Relaxed structures: amorphous Hf59Y23Zr11Si7 oxynitride with 14% N

A learned potential made each cell by melting and quenching, and DFT then relaxed it at 0 K.

A cell of the glass, with its volume free (Hf22N9O56Si2Y9Zr4), relaxed in r2SCAN+rVV10:
102
Lattice="11.0391 0 0 0 11.0391 0 0 0 11.0391" pbc="T T T"
Hf 8.543 5.289 0.279
O 6.307 1.775 0.436
Hf 3.563 6.504 0.383
Zr 8.334 2.307 0.73
O 5.012 8.104 0.699
N 10.731 8.283 0.7
Hf 2.217 1.082 0.937
O 9.978 3.594 0.911
O 7.967 7.198 1.152
O 0.61 10.745 1.215
Y 5.213 3.448 1.629
Hf 1.519 8.901 1.55
N 3.221 10.292 1.6
O 1.422 4.554 1.801
O 4.014 5.212 1.778
N 7.484 4.048 1.867
O 9.169 10.242 1.971
O 3.6 1.989 2.058
O 0.94 1.742 2.331
Hf 9.45 8.133 2.333
O 8.897 1.764 2.749
N 2.706 7.556 2.68
Hf 4.675 8.57 2.723
O 5.816 10.282 2.712
Y 10.881 3.441 2.983
Hf 10.881 0.163 3.162
Hf 4.313 0.56 3.288
O 5.971 1.906 3.315
O 0.163 8.935 3.256
Zr 2.707 5.378 3.419
O 9.34 6.345 3.391
O 5.728 7.137 3.416
Y 7.639 11.013 3.558
Hf 7.498 3.293 3.82
O 8.197 8.733 3.956
O 3.904 9.63 4.25
O 4.116 4.283 4.342
O 0.933 4.822 4.345
O 1.459 10.632 4.345
O 0.086 1.755 4.53
Hf 7.408 6.903 4.457
Hf 2.101 8.653 4.532
O 6.722 4.906 4.727
O 9.352 3.766 4.819
O 9.482 10.913 4.786
O 3.523 1.297 5.019
Hf 10.279 5.727 5.146
O 3.105 6.49 5.166
O 7.581 1.783 5.336
O 0.551 7.397 5.347
Hf 1.635 1.077 5.781
Zr 9.516 1.728 5.816
Zr 4.971 5.236 5.91
N 8.808 6.805 6.042
Y 9.865 8.993 5.96
O 6.05 7.337 6.075
N 2.683 8.72 6.502
O 0.465 2.641 6.776
O 0.195 10.814 6.8
Hf 1.921 6.677 6.853
O 5.545 10.338 6.906
Y 4.555 1.317 7.026
O 0.048 5.386 7.012
Hf 4.673 8.573 7.181
O 4.732 3.669 7.261
O 6.736 5.201 7.447
O 8.383 9.077 7.402
O 2.26 4.55 7.543
N 2.478 0.781 7.628
Si 0.725 4.034 7.588
O 3.958 6.441 7.593
Hf 7.551 7.016 7.662
O 9.041 1.755 7.764
O 0.752 7.944 8.004
Hf 1.773 9.904 7.992
Y 7.341 3.242 8.182
Y 7.161 10.477 8.552
N 6.08 1.49 8.741
O 6.149 8.223 8.652
Y 0.003 1.419 8.874
Hf 3.915 4.792 8.939
O 3.599 9.374 8.861
O 0.065 3.694 9.007
O 0.44 10.306 9.581
O 7.921 6.505 9.673
Y 0.56 7.245 9.987
N 2.255 5.479 10.148
Si 5.272 1.77 10.172
O 7.986 3.711 10.179
O 4.976 6.007 10.155
O 8.424 9.271 10.172
O 4.613 3.296 10.261
O 3.957 0.802 10.513
O 9.435 1.03 10.55
O 6.061 10.016 10.473
O 1.366 2.213 10.575
Hf 6.873 8.042 10.629
O 10.409 5.664 10.731
Hf 4.139 9.802 10.748
O 2.423 8.217 10.905
Hf 0.784 4.158 10.976
Hf 9.999 10.143 11.01

A cell of the glass, with its volume free (Hf21N9O53Si3Y7Zr4), relaxed in r2SCAN+rVV10:
97
Lattice="10.8315 0 0 0 10.8315 0 0 0 10.8315" pbc="T T T"
O 9.756 5.571 0.107
Hf 1.04 9.433 0.149
Hf 1.154 6.059 0.395
O 5.659 7.078 0.448
O 4.974 9.617 0.553
Hf 1.384 2.749 0.774
Zr 8.773 3.812 0.935
O 8.711 1.684 1.022
N 2.312 7.735 1.086
O 7.595 9.646 1.128
Hf 5.328 3.143 1.198
Y 9.123 7.882 1.19
O 5.726 1.184 1.322
O 3.258 2.439 1.32
O 2.274 10.568 1.295
O 6.89 4.353 1.521
O 4.365 5.018 1.512
O 10.441 9.613 1.62
O 1.499 4.524 1.81
O 0.524 1.526 2.093
Zr 5.979 6.339 2.269
O 0.187 6.898 2.317
Hf 5.967 10.097 2.367
O 7.937 6.683 2.548
Y 9.282 0.355 2.569
O 9.527 4.075 2.62
Si 1.647 7.64 2.687
Zr 3.184 4.608 3.025
O 5.368 8.267 3.021
Hf 1.698 0.233 3.16
O 4.78 3.007 3.257
O 4.42 0.162 3.441
O 2.567 6.492 3.42
O 7.485 10.343 3.731
N 1.693 8.947 3.785
Si 4.29 1.644 4.043
O 4.949 5.647 4.011
Y 9.399 5.709 4.043
O 2.634 1.67 4.32
N 10.786 0.21 4.389
O 9.333 8.14 4.665
Y 3.98 7.695 4.809
O 2.85 4.191 5.093
Hf 0.107 9.177 5.131
O 0.263 5.158 5.336
O 9.281 2.894 5.415
O 4.827 2.037 5.496
O 7.708 5.144 5.514
Hf 7.518 9.164 5.486
Y 5.558 4.238 5.694
O 6.079 7.686 5.732
Si 1.731 5.125 5.968
Hf 10.109 1.309 6.086
O 2.322 6.623 6.09
O 6.19 10.371 6.313
Hf 2.884 2.418 6.41
O 9.128 10.343 6.418
O 3.497 8.815 6.616
Hf 8.578 4.027 6.935
N 0.998 1.809 7.052
O 6.9 3.039 7.063
O 0.72 9.669 7.057
O 3.318 0.644 7.313
O 7.999 8.264 7.302
N 2.019 4.289 7.451
O 4.878 5.634 7.506
O 4.34 3.146 7.635
Hf 6.372 7.04 7.625
Hf 4.756 10.053 7.572
O 10.505 7.537 7.846
Y 1.968 7.829 7.857
O 9.492 2.205 8.027
O 10.141 4.758 8.135
Hf 9.537 9.362 8.197
O 7.717 5.642 8.305
Hf 1.607 0.207 8.377
Hf 0.56 3.255 8.574
Zr 5.996 2.318 8.727
Hf 3.566 4.656 8.808
N 5.437 8.395 8.855
Hf 9.401 6.417 9.084
O 8.087 10.644 9.052
N 5.498 0.402 9.204
O 2.926 6.55 9.499
N 2.661 9.551 9.491
N 10.7 10.605 9.577
O 1.958 1.779 9.736
O 8.419 8.121 9.833
Hf 9.127 1.323 9.886
O 7.56 2.775 9.892
O 4.757 3.385 10.067
O 1.733 4.381 10.082
Hf 6.691 9.567 10.065
O 0.17 7.628 10.335
O 10.436 2.91 10.453
Hf 4.017 7.97 10.566
Y 3.842 0.623 10.816

A cell of the glass, with its volume free (Hf21N9O56Si3Y9Zr4), relaxed in r2SCAN+rVV10:
102
Lattice="10.9589 0 0 0 10.9589 0 0 0 10.9589" pbc="T T T"
O 6.141 0.614 0.131
O 10.022 3.799 0.132
O 0.715 6.933 0.115
O 3.932 9.038 0.191
O 8.776 7.064 0.614
Y 1.741 8.898 0.604
O 6.801 4.388 0.696
O 8.083 1.924 0.806
Si 9.653 2.376 0.786
Hf 2.956 3.115 0.866
O 1.372 10.946 0.915
Hf 5.994 2.381 1.112
Si 9.333 8.555 1.115
O 2.154 5.115 1.335
N 4.097 1.338 1.612
Hf 7.936 5.578 1.956
O 10.72 8.3 2
N 8.316 9.569 1.978
O 6.258 6.81 2.134
O 4.337 3.955 2.19
O 1.769 2.572 2.338
O 9.896 5.121 2.309
Zr 0.697 6.146 2.265
O 9.963 2.205 2.376
Y 4.098 6.239 2.36
O 2.364 7.727 2.386
Hf 1.547 0.635 2.771
O 6.522 1.859 3.072
Hf 6.965 8.353 3.165
Hf 4.74 0.458 3.332
Y 8.434 0.509 3.302
O 8.639 7.171 3.378
O 10.758 10.813 3.451
O 6.302 10.166 3.575
N 2.978 10.398 3.749
N 7.768 4.502 3.849
O 0.768 4.46 3.884
Hf 9.815 3.716 3.969
O 0.55 7.084 4.113
Hf 10.239 8.72 4.051
Y 2.842 3.617 4.156
O 2.805 5.931 4.266
O 4.524 7.906 4.314
Hf 2.464 8.251 4.445
O 4.223 1.954 4.604
Zr 6.195 3.177 4.698
O 1.553 1.508 4.922
O 8.995 10.105 5.001
O 9.525 1.932 5.093
O 4.855 4.518 5.088
O 6.992 7.831 5.139
Hf 8.294 6.087 5.294
N 0.772 9.406 5.406
Hf 0 0.361 5.623
Hf 0.819 5.607 5.609
N 9.882 4.849 5.71
O 5.098 10.915 5.7
O 9.562 7.663 5.763
Hf 3.089 0.384 5.871
Hf 5.433 8.915 5.876
N 6.819 2.17 6.333
O 3.317 9.307 6.315
O 2.211 4.287 6.398
Y 3.956 5.903 6.445
O 1.979 7.159 6.369
O 7.166 5.67 6.934
Hf 8.944 9.249 6.887
O 7.026 9.901 6.912
Zr 8.637 2.107 7.165
O 1.48 0.113 7.275
O 9.737 0.23 7.313
N 5.289 7.584 7.447
Hf 5.935 0.565 7.515
O 4.004 1.357 7.528
Hf 1.598 8.903 7.51
Si 6.77 6.903 7.901
O 10.629 8.673 8.052
O 0.597 2.349 8.239
Y 2.888 3.067 8.22
O 8.13 7.799 8.151
O 8.935 3.633 8.389
O 4.244 4.815 8.42
O 7.585 1.031 8.64
O 0.353 5.714 8.731
O 2.741 7.518 8.878
O 5.135 10.015 8.898
Zr 10.692 3.862 9.195
Hf 0.873 0.626 9.423
O 1.781 9.816 9.443
O 6.422 6.597 9.489
Y 9.874 7.261 9.495
Hf 4.59 8.027 9.508
O 2.453 1.579 10.038
O 1.9 3.965 10.046
Hf 5.394 4.959 10.131
Hf 2.168 5.928 10.146
Y 8.111 0.067 10.515
O 4.705 3.056 10.517
Y 4.077 0.142 10.565
O 10.208 1.269 10.611
O 9.699 9.251 10.622
N 4.109 6.256 10.87

A cell of the glass, with its volume free (Hf22N9O56Si2Y9Zr4), relaxed in r2SCAN+rVV10:
102
Lattice="10.8655 0 0 0 10.8655 0 0 0 10.8655" pbc="T T T"
Hf 5.454 2.963 0.142
N 10.487 8.611 0.179
O 5.256 9.077 0.407
O 1.996 0.876 0.451
O 4.662 1.185 0.819
N 3.746 3.76 0.755
Hf 8.679 8.526 1.123
N 2.274 6.431 1.223
O 2.819 9.623 1.731
Hf 8.474 2.249 1.846
O 6.51 3.259 1.769
Y 7.161 5.57 1.803
O 4.994 6.399 1.869
Hf 3.119 2.014 1.969
N 1.526 3.827 2.047
O 9.127 6.674 2.045
Y 0.577 10.503 1.986
O 7.475 0.461 2.075
Hf 0.178 5.398 2.054
O 9.011 4.164 2.406
Hf 3.451 5.061 2.408
Y 5.678 10.165 2.431
O 9.99 1.16 2.483
O 6.92 7.909 2.716
O 9.454 9.312 2.836
Hf 2.435 7.949 2.877
O 0.543 7.212 3.004
O 1.815 1.091 3.242
O 4.467 0.922 3.387
O 3.649 3.375 3.548
O 6.041 5.138 3.79
O 4.212 8.93 3.837
O 7.936 2.263 3.86
O 3.418 6.476 3.917
Hf 5.457 7.183 3.907
O 1.373 9.423 3.882
Zr 8.632 0.166 3.965
Hf 9.605 7.429 3.963
Y 5.773 2.947 4.121
O 10.769 4.929 4.054
Y 1.325 3.111 4.35
O 6.764 10.146 4.409
Hf 8.927 4.05 4.479
Hf 2.976 10.759 4.466
O 8.487 6.008 4.885
O 10.507 0.195 4.999
O 10.208 2.845 5.373
O 8.858 8.758 5.45
O 2.942 1.571 5.587
O 0.017 7.264 5.645
O 7.28 3.595 5.817
O 6.138 7.434 5.855
Zr 0.319 9.309 5.938
O 8.169 0.627 5.957
O 2.069 4.163 6.173
O 2.23 9.83 6.172
Hf 7.194 9.751 6.341
Hf 9.988 1.399 6.701
O 3.312 6.888 6.816
Y 8.793 6.674 6.957
O 5.113 9.997 7.037
O 4.754 4.28 7.096
Y 1.29 5.973 7.065
Hf 3.074 2.79 7.157
Hf 5.162 6.319 7.196
O 5.05 1.792 7.376
O 0.977 1.892 7.443
O 10.24 10.335 7.373
Zr 6.578 3.385 7.604
O 10.151 5.194 7.916
Y 3.081 8.799 7.861
Si 4.681 0.358 8.071
O 8.887 2.507 8.139
N 7.073 5.472 8.1
O 8.109 8.378 8.143
O 7.42 10.726 8.167
N 0.514 8.066 8.272
N 3.069 0.244 8.661
O 5.172 7.627 8.726
Hf 9.852 9.308 9.08
O 2.82 2.935 9.172
Hf 1.352 1.301 9.336
O 2.289 5.77 9.257
O 6.609 2.392 9.448
Hf 9.741 4.062 9.53
Hf 6.602 9.137 9.517
O 5.358 10.778 9.506
O 10.321 0.442 9.609
Hf 8.248 1.023 9.603
Si 7.083 5.777 9.758
O 0.489 3.018 10.024
N 2.774 8.58 10.058
Zr 1.122 7.39 10.23
O 5.744 5.094 10.433
O 8.278 5.011 10.547
Hf 1.997 4.287 10.588
O 7.202 7.257 10.559
N 8.138 9.946 10.559
Hf 3.589 10.321 10.735
O 8.891 2.501 10.806
O 0.064 5.366 10.793
Y 4.301 7.041 10.787

A cell of the glass, with its volume free (Hf21N9O53Si3Y7Zr4), relaxed in r2SCAN+rVV10:
97
Lattice="10.6374 0 0 0 10.6374 0 0 0 10.6374" pbc="T T T"
O 1.436 5.579 0.01
Si 0.726 0.155 0.11
N 9.709 10.522 0.281
O 9.512 3.938 0.404
N 7.187 2.676 0.493
O 7.293 10.41 0.61
Y 3.376 5.136 1.195
O 9.644 6.682 1.201
O 6.85 7.19 1.227
O 4.14 7.806 1.205
Zr 8.076 5.362 1.277
O 4.651 2.929 1.417
O 1.253 7.883 1.493
O 1.424 0.276 1.643
Hf 8.455 1.292 1.562
Y 8.508 8.739 1.644
O 4.173 0.113 1.728
O 1.724 3.495 1.709
Si 6.212 2.933 1.872
Hf 2.778 9.18 2.029
Y 2.998 1.954 2.418
Si 0.184 6.967 2.424
O 6.584 4.371 2.528
O 9.99 2.182 2.623
N 6.673 1.568 2.772
Hf 5.465 7.552 2.774
N 1.061 5.7 3.143
O 8.955 10.531 3.076
N 4.271 5.969 3.17
O 9.08 4.949 3.342
O 6.859 9.205 3.305
Hf 5.456 0.11 3.433
Hf 0.277 0.397 3.519
N 9.782 7.881 3.452
O 4.201 8.949 3.589
Hf 0.092 3.777 3.784
O 1.754 9.683 3.757
O 6.78 6.563 3.917
O 1.412 1.984 4.127
O 3.71 3.676 4.078
O 3.846 1.025 4.323
Hf 2.673 5.783 4.426
Zr 5.626 4.859 4.52
Hf 8.691 6.587 4.605
Hf 8.072 10.021 4.957
O 10.185 10.5 5.346
O 1.612 4.29 5.45
O 6.084 10.51 5.398
O 6.112 2.987 5.479
O 2.423 7.497 5.489
Y 3.197 9.734 5.522
Hf 2.979 2.531 5.562
N 9.87 3.241 5.698
O 7.374 5.348 5.918
O 4.343 5.642 5.862
O 8.305 8.314 5.937
O 9.99 6.319 6.147
O 8.052 1.215 6.157
Hf 7.932 3.522 6.373
Y 0.115 8.419 6.657
O 3.95 1.084 6.896
Hf 5.975 1.334 6.88
Hf 10.083 1.287 6.919
O 1.435 1.743 6.854
Hf 0.319 4.735 7.016
O 4.37 8.796 7.119
Zr 3.547 6.962 7.234
O 3.607 3.576 7.318
O 1.865 9.522 7.314
O 1.584 6.27 7.754
O 9.654 10.103 7.819
O 9.034 4.567 7.897
Y 8.127 6.663 7.997
N 6.477 3.201 8.143
O 5.488 6.328 8.19
O 6.63 0.457 8.56
O 9.122 1.912 8.594
Hf 2.558 2.264 8.552
O 0.913 3.661 8.598
O 10.15 7.544 8.69
Hf 4.921 4.42 8.752
Hf 3.356 9.583 8.78
N 3.269 7.544 9.272
O 7.456 8.311 9.32
Hf 8.282 10.149 9.268
Hf 8.111 3.427 9.436
O 3.555 0.854 9.521
Hf 1.257 7.29 9.697
O 3.301 3.627 9.853
O 7.663 5.436 9.93
O 5.032 9.412 9.922
O 1.079 1.613 10.068
Zr 5.464 7.454 10.054
O 1.626 9.543 10.122
O 5.043 5.432 10.54
Y 5.462 0.822 10.575
Hf 0.763 3.698 10.624

A cell of the glass, with its volume free (Hf22N9O56Si2Y9Zr4), relaxed in r2SCAN+rVV10:
102
Lattice="10.9076 0 0 0 10.9076 0 0 0 10.9076" pbc="T T T"
O 1.614 9.564 0.017
O 3.594 7.256 0.063
N 0.918 4.153 0.403
N 7.42 2.502 0.632
N 10.264 1.329 0.678
Hf 2.172 6.014 0.833
O 9.148 5.167 0.923
O 2.024 1.536 0.989
O 6.061 4.585 1.077
O 8.016 8.297 1.167
Hf 3.658 9.008 1.34
O 3.398 4.454 1.356
O 0.592 7.105 1.464
Zr 9.532 7.065 1.648
Y 9.001 10.484 1.582
Hf 0.262 2.796 1.82
O 4.428 0.005 2.027
O 5.363 8.14 1.974
Hf 7.839 4.025 2.139
Y 4.882 5.898 2.351
O 2.963 7.073 2.459
Hf 2.652 0.718 2.782
O 10.049 8.942 2.814
O 2.198 9.702 2.79
O 7.202 5.905 3.036
Zr 6.96 8.148 3.206
O 7.37 10.135 3.163
Y 5.998 0.966 3.339
N 9.797 3.646 3.277
O 9.577 0.618 3.481
N 1.313 2.165 3.521
O 9.896 6.44 3.549
O 6.875 3.023 3.568
Y 1.16 7.733 3.564
Si 10.416 5.01 4.119
O 1.125 5.211 4.054
O 3.932 1.512 4.158
O 4.544 5.141 4.413
O 5.611 7.757 4.617
Hf 10.508 1.886 4.718
Hf 9.569 9.875 4.669
Y 2.623 3.724 4.86
O 8.315 8.288 4.98
Y 6.613 4.58 5.228
O 2.594 7.959 5.343
O 10.856 8.396 5.447
O 5.984 0.157 5.493
O 9.854 5.14 5.711
Hf 4.201 6.786 5.774
O 8.918 2.306 5.941
N 0.037 0.139 5.986
O 5.612 2.744 6.003
Hf 4.201 0.975 6.151
O 0.486 2.947 6.246
O 8.3 10.676 6.17
O 2.765 5.409 6.455
O 7.447 6.594 6.544
Hf 9.438 7.106 6.534
Y 6.731 8.943 6.467
Hf 7.182 1.565 6.714
N 2.987 2.486 6.702
Hf 1.539 8.972 6.724
O 2.717 10.668 6.699
O 5.341 5.419 7.142
O 4.838 8.122 7.076
O 7.612 3.821 7.19
Hf 1.379 1.391 7.358
Hf 9.725 3.706 7.355
O 0.315 7.359 7.668
Zr 9.597 10.745 7.799
Y 4.533 3.517 7.931
O 8.823 8.671 7.893
O 5.249 1.195 7.986
Hf 1.879 5.857 8.147
O 9.179 5.78 8.182
Hf 7.125 5.539 8.289
O 2.514 7.933 8.335
O 0.441 4.521 8.37
O 0.763 10.053 8.407
N 7.841 0.962 8.574
N 10.539 1.515 8.684
O 6.405 9.499 8.744
Y 4.645 8.073 9.216
O 2.209 1.672 9.332
O 3.093 4.615 9.323
O 9.075 3.729 9.44
O 6.195 4.085 9.438
O 6.768 7.071 9.583
Hf 0.523 8.403 9.682
Zr 5.867 0.278 9.764
Hf 7.996 8.688 9.936
O 1.142 6.459 10.009
Hf 8.867 1.889 10.086
Hf 10.29 5.232 10.079
O 9.872 9.861 10.125
Hf 0.821 0.5 10.317
O 9.704 7.3 10.339
O 4.446 9.873 10.477
O 4.779 2.394 10.651
Hf 2.76 3.153 10.744
Si 6.101 3.375 10.898
O 7.419 10.522 10.899
